Relaxed surfaces of Ti3OsRu2P3 (Pnma)

Miller indices refer to the conventional cell with roughly a = 6.2 Å, b = 11.3 Å, c = 7.1 Å. A slab's termination, or an adsorbate's site, needn't be the most stable one. Unless it was free, the lattice is the bulk crystal's, which may come from another functional.

A (230) slab (20 Os, 60 P, 40 Ru and 60 Ti atoms), relaxed in r2SCAN+rVV10:
180
Lattice="7.0815 0 0 0 29.1544 0 0 0 25.6379" pbc="T T F"
P 2.668 0.778 7.349
P 0.873 15.356 7.349
P 0.853 5.635 7.38
P 2.664 10.499 7.411
P 2.688 20.213 7.38
P 0.876 25.076 7.411
Ti 1.289 3.082 7.756
Ti 2.223 7.94 7.766
Ti 1.301 12.82 7.762
Ti 2.252 17.66 7.756
Ti 1.317 22.517 7.766
Ti 2.24 27.397 7.762
Ru 3.07 5.224 8.041
Ru 0.45 10.051 8.045
Ru 0.471 19.801 8.041
Ru 3.091 24.628 8.045
Os 0.476 0.374 8.057
Os 3.065 14.951 8.057
Ru 3.894 2.57 8.23
Ru 3.919 12.317 8.229
Ru 6.728 17.147 8.23
Ru 6.703 26.894 8.229
Os 6.708 7.428 8.283
Os 3.915 22.005 8.283
P 6.156 2.175 8.568
Ti 5.756 4.76 8.578
P 4.436 7.024 8.598
Ti 4.836 9.622 8.598
P 6.171 11.872 8.58
Ti 5.772 14.484 8.579
P 4.466 16.752 8.568
Ti 4.866 19.337 8.578
P 6.186 21.601 8.598
Ti 5.786 24.199 8.598
P 4.451 26.449 8.58
Ti 4.851 29.061 8.579
P 2.679 3.716 9.796
P 0.87 8.609 9.824
P 2.696 13.443 9.801
P 0.862 18.293 9.796
P 2.671 23.187 9.824
P 0.845 28.02 9.801
Ti 2.28 1.101 9.942
Ti 1.26 15.678 9.942
Ti 1.266 5.953 9.958
Ti 2.284 10.834 9.969
Ti 2.275 20.53 9.958
Ti 1.256 25.411 9.969
Ru 0.415 3.262 10.273
Ru 3.115 8.118 10.29
Os 0.425 12.992 10.265
Ru 3.126 17.839 10.273
Ru 0.426 22.695 10.29
Os 3.116 27.569 10.265
Ru 6.634 0.629 10.603
Os 3.993 5.491 10.593
Ru 6.631 10.371 10.59
Ru 3.988 15.207 10.603
Os 6.63 20.069 10.593
Ru 3.991 24.948 10.59
Ti 4.808 2.733 10.84
Ti 4.815 12.457 10.843
Ti 5.815 17.31 10.84
Ti 5.807 27.034 10.843
Ti 5.808 7.6 10.851
Ti 4.814 22.178 10.851
P 4.44 0.155 11.16
P 6.185 4.99 11.162
P 4.442 9.859 11.152
P 6.182 14.732 11.16
P 4.437 19.567 11.162
P 6.18 24.436 11.152
P 0.894 1.775 12.121
P 2.652 6.648 12.142
P 0.88 11.507 12.132
P 2.647 16.353 12.121
P 0.888 21.226 12.142
P 2.661 26.084 12.132
Ti 2.291 4.001 12.288
Ti 1.247 8.873 12.306
Ti 2.288 13.721 12.286
Ti 1.25 18.578 12.288
Ti 2.294 23.45 12.306
Ti 1.253 28.298 12.286
Ru 3.115 1.33 12.674
Ru 0.424 6.176 12.662
Os 3.117 11.064 12.659
Ru 0.426 15.907 12.674
Ru 3.117 20.754 12.662
Os 0.424 25.641 12.659
Os 6.657 3.514 12.979
Ru 3.965 8.401 12.976
Ru 6.656 13.247 12.964
Os 3.965 18.091 12.979
Ru 6.657 22.978 12.976
Ru 3.967 27.824 12.964
Ti 4.788 5.704 13.332
Ti 5.834 20.282 13.332
Ti 5.828 0.856 13.352
Ti 5.832 10.576 13.35
Ti 4.794 15.433 13.352
Ti 4.79 25.153 13.35
P 4.421 3.07 13.506
P 6.193 7.929 13.495
P 4.435 12.802 13.517
P 6.202 17.648 13.506
P 4.429 22.506 13.495
P 6.188 27.379 13.517
P 0.901 4.718 14.486
P 2.644 9.587 14.476
P 0.899 14.422 14.478
P 2.64 19.295 14.486
P 0.897 24.164 14.476
P 2.642 28.999 14.478
Ti 1.274 2.12 14.795
Ti 2.268 6.977 14.787
Ti 1.267 11.844 14.798
Ti 2.267 16.697 14.795
Ti 1.273 21.554 14.787
Ti 2.274 26.421 14.798
Ru 3.09 4.206 15.048
Os 0.452 9.086 15.045
Ru 3.093 13.948 15.035
Ru 0.45 18.783 15.048
Os 3.089 23.663 15.045
Ru 0.447 28.525 15.035
Ru 6.656 6.459 15.348
Ru 3.966 21.036 15.348
Os 3.966 1.586 15.373
Ru 3.955 11.315 15.365
Os 6.656 16.163 15.373
Ru 6.667 25.893 15.365
Ti 5.825 3.743 15.669
Ti 4.806 8.624 15.679
Ti 5.821 13.476 15.696
Ti 4.797 18.32 15.669
Ti 5.816 23.201 15.679
Ti 4.801 28.054 15.696
P 6.237 1.134 15.837
P 4.411 5.968 15.814
P 6.22 10.861 15.842
P 4.385 15.711 15.837
P 6.211 20.545 15.814
P 4.402 25.439 15.842
Ti 1.295 4.956 17.04
P 0.896 7.553 17.04
Ti 2.245 19.533 17.04
P 2.645 22.13 17.04
Ti 2.231 0.094 17.059
P 2.63 2.705 17.058
Ti 2.215 9.818 17.06
P 2.615 12.402 17.07
Ti 1.31 14.671 17.059
P 0.91 17.282 17.058
Ti 1.326 24.395 17.06
P 0.926 26.98 17.07
Ru 0.378 2.26 17.408
Os 3.167 7.149 17.355
Ru 0.354 12.007 17.408
Ru 3.162 16.838 17.408
Os 0.374 21.726 17.355
Ru 3.187 26.585 17.408
Ru 3.991 4.526 17.593
Ru 6.611 9.353 17.597
Os 4.017 14.203 17.581
Ru 6.631 19.103 17.593
Ru 4.012 23.93 17.597
Os 6.606 28.781 17.581
Ti 4.842 1.757 17.876
Ti 5.764 6.638 17.872
Ti 4.829 11.495 17.882
Ti 5.78 16.334 17.876
Ti 4.858 21.215 17.872
Ti 5.793 26.072 17.882
P 6.205 4.078 18.227
P 4.417 18.656 18.227
P 4.393 8.942 18.258
P 6.208 13.799 18.289
P 6.229 23.519 18.258
P 4.414 28.376 18.289

A (132) slab (20 Os, 60 P, 40 Ru and 60 Ti atoms), relaxed in r2SCAN+rVV10:
180
Lattice="14.2016 0 0 1.8041 14.5613 0 0 0 25.5906" pbc="T T F"
P 8.869 0.414 7.399
P 14.212 5.288 7.403
P 5.318 10.13 7.415
P 5.149 0.213 7.527
P 10.466 5.103 7.558
Ru 5.56 7.72 7.601
P 1.611 9.923 7.556
Ru 10.864 12.554 7.629
Os 14.417 2.898 7.666
Ti 10.121 2.553 7.934
Ti 1.276 7.403 7.928
Ti 6.602 12.253 7.928
Os 4.322 2.284 8.044
Ti 5.456 4.745 8.011
Ru 9.595 7.144 8.032
Ti 10.831 9.647 8.012
Ru 14.96 11.98 8.025
Ti 1.948 14.527 8.025
Ru 8.269 4.516 8.181
Os 13.593 9.37 8.219
Ru 4.744 14.246 8.211
Ti 7.019 2.034 8.317
Ti 12.362 6.919 8.322
Ti 3.49 11.739 8.333
P 12.492 1.719 8.437
P 2.038 1.807 8.37
Ti 2.286 4.441 8.433
P 3.653 6.559 8.445
P 7.322 6.623 8.433
P 12.686 11.522 8.373
Ru 12.282 4.142 8.529
Ti 7.572 9.291 8.474
P 8.952 11.412 8.453
Ti 12.928 14.168 8.453
Os 3.449 8.984 8.557
Ru 8.765 13.862 8.569
Os 9.045 0.745 9.771
Ru 14.354 5.587 9.783
Ru 5.49 10.437 9.79
P 5.243 3.141 9.947
P 8.813 3.091 9.94
P 10.558 7.977 9.913
P 1.709 12.825 9.903
P 5.299 12.766 9.924
P 14.166 7.902 9.952
Ti 4.864 0.487 10.133
Ti 14.344 2.754 10.119
Ti 10.169 5.343 10.137
Ti 5.476 7.621 10.148
Ti 1.324 10.196 10.146
Ti 10.814 12.469 10.091
Os 13.087 0.32 10.355
Ru 2.926 2.62 10.426
Ru 4.187 5.175 10.376
Os 8.254 7.481 10.436
Ru 9.547 10.015 10.365
Ru 13.602 12.339 10.419
Ti 1.749 0.085 10.564
Ti 11.211 2.421 10.636
Ti 7.036 4.943 10.583
Ti 2.353 7.249 10.642
Ti 12.405 9.771 10.553
Ti 7.698 12.115 10.643
P 12.533 4.59 10.886
P 3.676 9.459 10.906
P 9.033 14.311 10.903
P 1.9 4.641 10.986
P 7.241 9.515 11.029
P 12.588 14.36 11.008
Ru 6.971 2.106 11.082
Os 12.279 6.948 11.097
Ru 3.435 11.825 11.086
Ru 9.025 3.718 12.14
Ru 14.356 8.55 12.133
Os 5.52 13.426 12.123
P 3.474 1.206 12.238
P 8.782 6.05 12.243
P 14.143 10.896 12.218
P 14.112 1.176 12.285
P 5.223 6.027 12.279
P 10.585 10.864 12.263
Ti 4.835 3.416 12.516
Ti 10.173 8.271 12.512
Ti 15.521 13.125 12.495
Ti 9.006 0.918 12.591
Ti 14.331 5.76 12.597
Ti 5.481 10.615 12.592
Ru 13.029 3.204 12.717
Ru 4.146 8.045 12.706
Os 9.543 12.912 12.713
Ru 11.843 0.677 12.873
Os 2.932 5.531 12.877
Ru 8.329 10.398 12.885
Ti 1.664 2.964 13
Ti 6.994 7.828 12.999
Ti 12.345 12.683 12.994
Ti 5.835 0.466 13.075
Ti 11.155 5.317 13.095
Ti 2.302 10.172 13.079
P 10.76 2.705 13.306
P 1.889 7.579 13.327
P 3.692 12.393 13.347
P 7.251 12.416 13.312
P 7.196 2.675 13.352
P 12.533 7.546 13.373
Ru 1.646 0.163 13.45
Os 6.954 5.016 13.468
Ru 12.32 9.892 13.458
Ru 3.7 1.775 14.508
Ru 9.04 6.618 14.505
Os 14.397 11.494 14.493
P 14.088 4.082 14.583
P 5.234 8.927 14.561
P 10.574 13.802 14.604
P 3.441 4.132 14.688
P 8.799 8.984 14.684
P 14.143 13.853 14.704
Ti 4.777 6.327 14.948
Ti 10.122 11.194 14.948
Ti 13.661 1.461 14.954
Ti 8.921 3.797 15.026
Ti 14.271 8.672 15.037
Ti 5.438 13.499 15.008
Ru 7.745 1.261 15.164
Os 11.785 3.562 15.235
Ru 13.074 6.103 15.172
Ru 2.927 8.428 15.226
Os 4.22 10.961 15.154
Ru 8.288 13.267 15.214
Ti 11.15 8.247 15.445
Ti 6.998 10.822 15.442
Ti 10.528 1.128 15.471
Ti 5.806 3.394 15.458
Ti 1.66 5.974 15.499
Ti 2.306 13.099 15.454
P 5.427 0.741 15.644
P 12.51 10.541 15.639
P 1.857 0.791 15.651
P 10.765 5.617 15.687
P 7.176 5.677 15.667
P 1.916 10.466 15.678
Os 1.625 3.136 15.819
Ru 6.984 8.005 15.8
Ru 12.322 12.856 15.808
Ru 3.71 4.581 17.021
Os 9.026 9.459 17.033
Ti 13.748 4.275 17.138
P 3.522 7.031 17.138
Ti 4.902 9.152 17.117
P 8.822 11.883 17.146
Ru 14.395 14.301 17.062
P 8.633 2.074 17.221
P 12.38 2.162 17.154
P 13.99 6.921 17.217
P 5.153 11.82 17.157
Ti 10.188 14.001 17.158
Ti 3.651 1.847 17.273
Ti 8.985 6.703 17.258
Ti 14.315 11.524 17.269
Ru 7.73 4.196 17.38
Os 13.083 9.072 17.372
Ru 4.205 13.927 17.409
Os 6.349 1.598 17.547
Ti 10.527 3.916 17.566
Ru 11.716 6.463 17.566
Ti 1.644 8.795 17.579
Ru 2.88 11.298 17.559
Ti 7.019 13.697 17.579
Ti 0.549 1.329 17.656
Ti 5.872 6.19 17.662
Ti 11.198 11.04 17.663
Os 10.455 0.983 17.924
Ru 1.61 5.889 17.962
P 10.864 8.52 18.035
Ru 6.915 10.722 17.99
P 2.008 13.339 18.033
P 5.521 3.668 18.064
P 1.802 3.468 18.191
P 7.156 8.313 18.175
P 12.464 13.155 18.188

A (120) slab (12 Os, 36 P, 24 Ru and 36 Ti atoms), relaxed in r2SCAN+rVV10:
108
Lattice="7.0815 0 0 0 16.6971 0 0 0 27.6702" pbc="T T F"
P 2.638 1.65 7.542
Ti 2.248 15.872 7.658
Os 0.463 1.037 8.191
P 0.859 6.349 8.217
P 4.389 14.746 8.21
Ru 6.76 14.99 8.195
Ti 1.286 3.803 8.256
Ru 3.925 3.241 8.638
Ti 4.849 0.642 8.658
Ru 3.07 5.858 8.833
P 6.184 2.808 8.914
Ti 2.239 8.555 8.915
P 2.678 11.088 8.882
Ti 5.764 5.322 9.299
Os 6.715 7.983 9.37
Ti 1.276 13.346 9.425
Ru 0.455 10.604 9.454
P 4.446 7.55 9.63
P 0.864 16.059 9.748
Ru 3.972 12.866 9.769
Ti 4.797 10.111 9.969
Os 3.096 15.505 10.066
Ti 2.313 1.552 10.187
P 6.169 12.259 10.301
P 2.682 4.106 10.371
Ti 5.751 14.871 10.529
Ru 6.635 0.947 10.756
Ru 0.426 3.574 10.785
Ti 1.267 6.292 10.827
P 0.88 8.955 11.048
P 4.422 0.416 11.204
Ti 4.81 2.99 11.274
Os 3.993 5.742 11.397
Ti 2.301 11.144 11.444
Ru 3.107 8.378 11.45
P 2.71 13.716 11.599
P 6.187 5.173 11.885
Ti 5.806 7.817 11.934
Ru 6.632 10.597 12.019
Os 0.418 13.259 12.04
Ti 1.272 15.944 12.228
P 0.904 1.852 12.434
P 4.418 10.017 12.51
Ti 4.796 12.607 12.581
Ru 3.966 15.351 12.742
Ru 3.131 1.329 12.918
Ti 2.293 4.035 12.895
P 2.653 6.671 13.088
P 6.183 14.833 13.215
Ti 5.816 0.769 13.461
Os 6.643 3.453 13.483
Ru 0.424 6.129 13.532
Ti 1.257 8.856 13.553
P 0.886 11.493 13.691
P 4.427 2.936 13.979
Ti 4.798 5.572 14.118
Ru 3.965 8.299 14.138
Os 3.102 10.975 14.187
Ti 2.275 13.66 14.209
P 2.643 16.292 14.455
P 6.194 7.757 14.582
Ti 5.833 10.394 14.775
Ru 6.672 13.099 14.752
Ru 0.425 15.775 14.928
Ti 1.255 1.821 15.09
P 0.878 4.411 15.161
P 4.445 12.576 15.236
Ti 4.813 15.181 15.442
Os 3.959 1.169 15.63
Ru 3.091 3.831 15.651
Ti 2.265 6.611 15.737
P 2.647 9.256 15.786
P 6.25 0.713 16.071
Ti 5.842 3.284 16.226
Ru 6.648 6.05 16.22
Os 0.452 8.687 16.273
Ti 1.269 11.438 16.396
P 0.882 14.012 16.466
P 4.42 5.473 16.622
Ti 4.808 8.136 16.843
Ru 3.966 10.854 16.886
Ru 3.094 13.481 16.915
Ti 2.21 16.254 17.142
P 6.223 10.322 17.3
P 2.629 2.169 17.369
Ti 5.853 12.876 17.484
Os 6.636 15.62 17.604
Ti 1.256 4.317 17.701
Ru 0.431 1.562 17.902
P 4.405 15.066 17.922
P 0.905 6.879 18.04
Ti 4.817 1.082 18.246
Ru 3.996 3.824 18.216
Os 3.174 6.445 18.301
Ti 2.223 9.106 18.371
P 6.219 3.341 18.788
Ti 5.78 5.874 18.756
Ru 6.611 8.57 18.837
P 2.643 11.621 18.757
Ru 0.384 11.187 19.032
Ti 1.308 13.786 19.012
Ti 4.827 10.625 19.414
P 4.399 8.079 19.453
Os 4.004 13.391 19.479
Ru 3.219 16.135 19.475
P 0.848 16.379 19.461
Ti 5.788 15.254 20.012
P 6.179 12.778 20.128

A (110) slab (8 Os, 24 P, 16 Ru and 24 Ti atoms), relaxed in r2SCAN+rVV10 with the first 28 atoms held:
72
Lattice="7.0815 0 0 0 12.8507 0 0 0 25.9375" pbc="T T F"
Ru 3.119 7.52 10.889
Ti 1.259 5.346 10.966
P 2.647 3.081 11.163
P 4.434 9.393 11.37
Ti 5.827 7.146 11.594
Os 3.962 4.955 11.683
Ru 0.421 2.76 11.797
Ti 2.286 0.579 11.854
P 0.888 11.18 12.048
P 6.193 4.618 12.299
Ti 4.795 2.369 12.494
Ru 6.66 0.188 12.55
Os 3.119 10.844 12.665
Ti 1.254 8.653 12.753
P 2.647 6.406 12.977
P 4.434 12.718 13.184
Ti 5.823 10.453 13.382
Ru 3.962 8.279 13.459
Ru 0.421 6.046 13.59
Ti 2.282 3.872 13.667
P 0.894 1.607 13.864
P 6.188 7.919 14.072
Ti 4.795 5.672 14.296
Os 6.66 3.481 14.384
Ru 3.119 1.286 14.499
Ti 1.254 11.956 14.555
P 2.653 9.706 14.75
P 4.429 3.144 15
P 2.73 9.12 7.564
Ti 1.35 11.287 7.655
Ru 3.867 11.143 8.143
Ti 5.286 0.347 8.283
Ru 0.49 8.948 8.31
Ti 2.207 6.807 8.443
P 0.832 4.521 8.457
P 6.1 10.728 8.558
Ti 4.831 8.551 8.927
Os 6.703 6.43 9.078
Ru 3.048 4.245 9.185
Ti 1.276 2.146 9.27
P 2.708 12.766 9.312
P 4.417 6.099 9.446
Os 0.37 12.394 9.705
Ru 4.019 1.746 9.766
Ti 5.753 3.931 9.815
Ti 2.277 10.143 10.061
P 0.867 7.924 10.361
P 6.186 1.402 10.49
Ru 6.629 9.854 10.713
Ti 4.761 11.945 10.727
Ti 5.837 0.877 15.208
Ru 3.964 11.586 15.255
Os 0.511 9.291 15.362
Ti 2.311 7.048 15.472
P 0.887 4.887 15.833
P 6.238 11.158 15.833
Ti 4.768 8.978 16.066
Ru 6.641 6.835 16.196
Ti 1.308 2.331 16.345
Ru 3.152 4.483 16.267
P 2.616 0.165 16.705
Ti 5.861 4.037 16.874
P 4.462 6.271 16.85
Os 4.052 1.978 16.97
Ti 2.196 10.562 17.207
Ru 0.361 12.57 17.157
P 1.099 8.231 17.42
P 6.247 1.671 17.722
Ti 4.832 12.268 17.692
Os 3.4 8.103 17.819
Ru 6.472 9.891 17.781
P 4.29 10.077 18.642

A (121) slab (12 Os, 36 P, 24 Ru and 36 Ti atoms), relaxed in r2SCAN+rVV10:
108
Lattice="9.3825 0 0 -1.307 14.6143 0 0 0 25.134" pbc="T T F"
P 7.015 12.778 7.471
Ru 0.741 3.004 7.621
P 6.358 7.887 7.617
Ru 7.081 5.547 7.674
Ti 7.248 10.24 7.845
P 0.384 9.998 7.873
Ti 0.423 0.293 8.008
Ti 7.697 2.675 8.011
P -0.188 5.035 7.991
Ti -0.534 7.648 8.111
Ru -0.201 12.236 8.124
Os 7.16 0.009 8.276
Ru 5.128 11.832 8.649
P 2.459 1.889 8.732
P 2.966 6.945 8.662
Os 1.631 14.227 8.781
P 5.749 4.059 8.966
Ti 3.213 4.367 9.037
Ti 4.507 9.106 9.001
Ti 4.92 1.725 9.141
Ti 2.304 11.473 9.063
P 3.831 13.714 9.106
Os 5.107 6.365 9.186
Ru 1.712 8.737 9.365
Os 1.069 5.985 9.673
Ru 7.013 8.276 9.889
P 8.273 1.064 9.963
Ti 0.46 3.247 10.055
P 6.37 10.518 10.114
Ti 7.255 13.002 10.072
Ti 7.666 5.56 10.219
P 0.416 12.881 10.235
Ti -0.452 10.398 10.269
Ru 1.02 0.504 10.542
Ru 7.03 2.874 10.642
P -0.21 7.739 10.633
Ru 6.337 0.107 10.931
Ru 2.924 2.473 11.032
P 2.998 9.806 11.012
Ti 4.485 12.006 11.241
P 2.274 4.719 11.333
Ti 3.181 7.161 11.252
Ti 2.313 14.358 11.346
Ti 4.881 4.536 11.429
P 5.768 6.966 11.425
Ru 5.118 9.223 11.682
Os 1.712 11.621 11.736
P 5.081 1.913 11.753
Ru 1.136 8.9 12.107
P 8.308 3.99 12.221
Os 6.998 11.233 12.218
Ti 8.532 1.352 12.53
Ti 0.394 6.124 12.511
P 6.308 13.482 12.462
Ti 7.682 8.491 12.623
Ti -0.456 13.263 12.604
P 1.768 1.133 12.672
Os 1.077 3.382 12.916
P -0.233 10.624 12.913
Ru 6.94 5.714 13.027
Os 6.363 2.993 13.398
P 2.995 12.701 13.381
Ru 2.957 5.391 13.452
P 2.308 7.648 13.709
Ti 3.195 10.078 13.705
Ti 5.763 0.256 13.788
P 5.801 9.895 13.801
Ti 3.59 2.609 13.893
Ti 4.894 7.453 13.882
P 5.077 4.808 14.122
Ru 5.151 12.141 14.102
Ru 1.738 14.508 14.203
P 8.286 6.875 14.501
Ru 1.046 11.741 14.492
Ru 7.055 14.111 14.592
P 7.659 1.733 14.899
Ti 8.528 4.216 14.865
Ti 0.41 9.054 14.915
P 1.706 4.097 15.02
Ti 0.82 1.613 15.062
Ti 7.615 11.367 15.079
Ru 1.063 6.339 15.245
P -0.197 13.55 15.171
Os 7.007 8.629 15.461
Ru 6.364 5.877 15.769
Os 2.969 8.249 15.948
P 4.245 0.901 16.028
Ti 3.156 12.89 15.993
Ti 5.772 3.141 16.071
Ti 3.568 5.508 16.133
Ti 4.862 10.247 16.097
P 2.327 10.555 16.168
Os 6.444 0.387 16.353
P 5.616 12.725 16.402
Ru 2.948 2.783 16.485
P 5.11 7.669 16.472
Os 0.915 14.605 16.858
Ru 8.276 2.379 17.01
Ti 8.61 6.966 17.023
P 8.264 9.579 17.143
Ti 0.378 11.939 17.123
Ti 7.653 14.321 17.126
Ti 0.828 4.374 17.289
P 7.691 4.616 17.261
P 1.718 6.728 17.517
Ru 0.995 9.068 17.46
Ru 7.334 11.61 17.513
P 1.061 1.836 17.663
